Relaxed structures: Fm-3m Mg2Ge(111) on Fm-3m Li2S(111)

3 cells of Mg2Ge(111) on 4 of Li2S(111), with [11-2] along [10-1]; the film is strained by +3.0% and +3.0% in the plane and −1.2% along its normal. The learned potential PET-MAD placed the film on the substrate, for up to three pairs of terminations. DFT then relaxed up to 6 Å on each side of the interface, with the rest of the substrate held and the rest of the film rigid, and the same atoms of each slab alone.

The interface (21 Ge, 48 Li, 42 Mg and 24 S atoms), relaxed in r2SCAN+rVV10:
135
Lattice="8.0042 0 0 -4.0021 6.9318 0 0 0 56" pbc="T T F"
Li 0.004 0.002 6.54
Li 4.006 0.002 6.54
Li -1.997 3.468 6.54
Li 2.005 3.468 6.54
S 2.005 1.157 7.2
S 6.007 1.157 7.2
S 0.004 4.623 7.2
S 4.006 4.623 7.2
Li 0.004 2.313 8.045
Li 4.006 2.313 8.045
Li -1.997 5.779 8.045
Li 2.005 5.779 8.045
Li 2.002 1.155 9.657
Li 6.004 1.155 9.657
Li 0.001 4.621 9.657
Li 4.003 4.621 9.657
S 0.001 2.311 10.484
S 4.003 2.311 10.484
S -2 5.777 10.484
S 2.002 5.777 10.484
Li 0 0 11.284
Li 4.002 0 11.284
Li -2.001 3.466 11.284
Li 2.001 3.466 11.284
Li 0 2.311 12.918
Li 4.002 2.311 12.918
Li -2.001 5.777 12.918
Li 2.001 5.777 12.918
S 0 0 13.735
S 4.002 0 13.735
S -2.001 3.466 13.735
S 2.001 3.466 13.735
Li 2.001 1.155 14.552
Li 6.003 1.155 14.552
Li 0 4.621 14.552
Li 4.002 4.621 14.552
Li 0 0 16.186
Li 4.002 0 16.186
Li -2.001 3.466 16.186
Li 2.001 3.466 16.186
S 2.001 1.155 17.003
S 6.003 1.155 17.003
S 0 4.621 17.003
S 4.002 4.621 17.003
Li 0 2.311 17.82
Li 4.002 2.311 17.82
Li -2.001 5.777 17.82
Li 2.001 5.777 17.82
Li 2.001 1.155 19.454
Li 6.003 1.155 19.454
Li 0 4.621 19.454
Li 4.002 4.621 19.454
S 0.023 2.321 20.253
S 4.001 2.31 20.311
S -2.004 5.749 20.252
S 1.977 5.79 20.252
Li 4.001 6.931 21.048
Li 3.954 0.014 21.134
Li 6.01 3.418 21.132
Li 2.034 3.493 21.132
Li -0.027 2.234 22.649
Li -2.057 5.82 22.648
Li 2.075 5.786 22.642
Li 4.001 2.306 22.89
S 3.996 6.926 23.449
S 6.126 3.243 23.634
S 2.125 3.682 23.638
S -0.265 6.93 23.635
Li -0.007 4.619 24.308
Li 5.862 0.607 24.471
Li 1.616 1.521 24.461
Li 4.511 4.762 24.466
Mg -1.362 2.501 26.273
Mg 2.486 4.484 26.277
Mg -1.165 6.827 26.282
Ge 5.41 0.009 27.087
Ge 1.296 2.209 27.09
Ge 5.267 4.668 27.09
Mg 3.995 2.3 28.012
Mg 3.991 6.918 28.012
Mg -0.009 4.609 28.073
Mg 1.318 2.261 29.842
Mg 5.299 4.627 29.843
Mg 1.354 6.927 29.843
Ge 3.993 2.297 30.738
Ge -0.009 4.608 30.745
Ge 3.992 6.918 30.773
Mg 6.662 2.3 31.651
Mg 2.66 4.611 31.651
Mg -1.342 6.922 31.651
Mg 3.995 2.299 33.481
Mg -0.007 4.61 33.481
Mg 3.995 6.92 33.481
Ge 6.663 2.3 34.373
Ge 2.661 4.611 34.373
Ge -1.341 6.921 34.373
Mg 1.326 2.3 35.267
Mg 5.328 4.611 35.267
Mg 1.326 6.922 35.267
Mg 6.663 2.299 37.097
Mg 2.661 4.61 37.097
Mg -1.341 6.92 37.097
Ge 1.327 2.3 37.99
Ge 5.329 4.611 37.99
Ge 1.327 6.921 37.99
Mg 3.994 2.3 38.883
Mg -0.008 4.611 38.883
Mg 3.994 6.922 38.883
Mg 1.327 2.299 40.714
Mg 5.329 4.61 40.714
Mg 1.327 6.92 40.714
Ge 3.995 2.3 41.606
Ge -0.007 4.611 41.606
Ge 3.995 6.921 41.606
Mg 6.662 2.3 42.5
Mg 2.66 4.611 42.5
Mg -1.342 6.922 42.5
Mg 3.995 2.299 44.33
Mg -0.007 4.61 44.33
Mg 3.995 6.92 44.33
Ge 6.662 2.3 45.206
Ge 2.66 4.611 45.206
Ge -1.342 6.921 45.206
Mg 1.327 2.299 46.129
Mg 5.329 4.61 46.129
Mg 1.327 6.92 46.129
Mg 6.661 2.296 47.921
Mg 2.659 4.607 47.921
Mg -1.343 6.918 47.921
Ge 1.321 2.294 48.903
Ge 5.323 4.605 48.903
Ge 1.321 6.915 48.903
Mg 3.988 2.296 49.529
Mg -0.014 4.606 49.529
Mg 3.988 6.917 49.529

The strained slab of Fm-3m Mg2Ge(111) alone (21 Ge and 42 Mg atoms), relaxed in r2SCAN+rVV10:
63
Lattice="8.0042 0 0 -4.0021 6.9318 0 0 0 38.4" pbc="T T F"
Mg 6.653 2.281 7.657
Mg 2.652 4.591 7.661
Mg -1.351 6.901 7.659
Ge 1.315 2.277 8.294
Ge 5.32 4.588 8.295
Ge 1.315 6.9 8.293
Mg 3.985 2.28 9.274
Mg -0.016 4.59 9.274
Mg 3.985 6.901 9.274
Mg 1.317 2.28 11.066
Mg 5.32 4.591 11.066
Mg 1.318 6.9 11.067
Ge 3.984 2.28 11.987
Ge -0.018 4.591 11.987
Ge 3.984 6.902 11.988
Mg 6.652 2.281 12.864
Mg 2.65 4.591 12.864
Mg -1.352 6.902 12.864
Mg 3.985 2.28 14.695
Mg -0.017 4.59 14.695
Mg 3.985 6.901 14.695
Ge 6.653 2.281 15.587
Ge 2.651 4.591 15.587
Ge -1.351 6.902 15.587
Mg 1.316 2.281 16.481
Mg 5.318 4.591 16.481
Mg 1.316 6.902 16.481
Mg 6.653 2.28 18.311
Mg 2.651 4.59 18.311
Mg -1.351 6.901 18.311
Ge 1.317 2.281 19.204
Ge 5.319 4.591 19.204
Ge 1.317 6.902 19.204
Mg 3.984 2.281 20.097
Mg -0.018 4.591 20.097
Mg 3.984 6.902 20.097
Mg 1.317 2.28 21.927
Mg 5.319 4.59 21.927
Mg 1.317 6.901 21.927
Ge 3.985 2.281 22.82
Ge -0.017 4.591 22.82
Ge 3.985 6.902 22.82
Mg 6.652 2.281 23.713
Mg 2.65 4.591 23.713
Mg -1.352 6.902 23.713
Mg 3.985 2.28 25.544
Mg -0.017 4.59 25.544
Mg 3.985 6.901 25.544
Ge 6.652 2.281 26.419
Ge 2.65 4.591 26.419
Ge -1.352 6.902 26.419
Mg 1.317 2.28 27.343
Mg 5.319 4.59 27.343
Mg 1.316 6.901 27.343
Mg 6.651 2.277 29.135
Mg 2.649 4.588 29.135
Mg -1.353 6.898 29.135
Ge 1.311 2.275 30.116
Ge 5.313 4.585 30.116
Ge 1.311 6.896 30.116
Mg 3.978 2.276 30.742
Mg -0.024 4.587 30.742
Mg 3.978 6.897 30.742
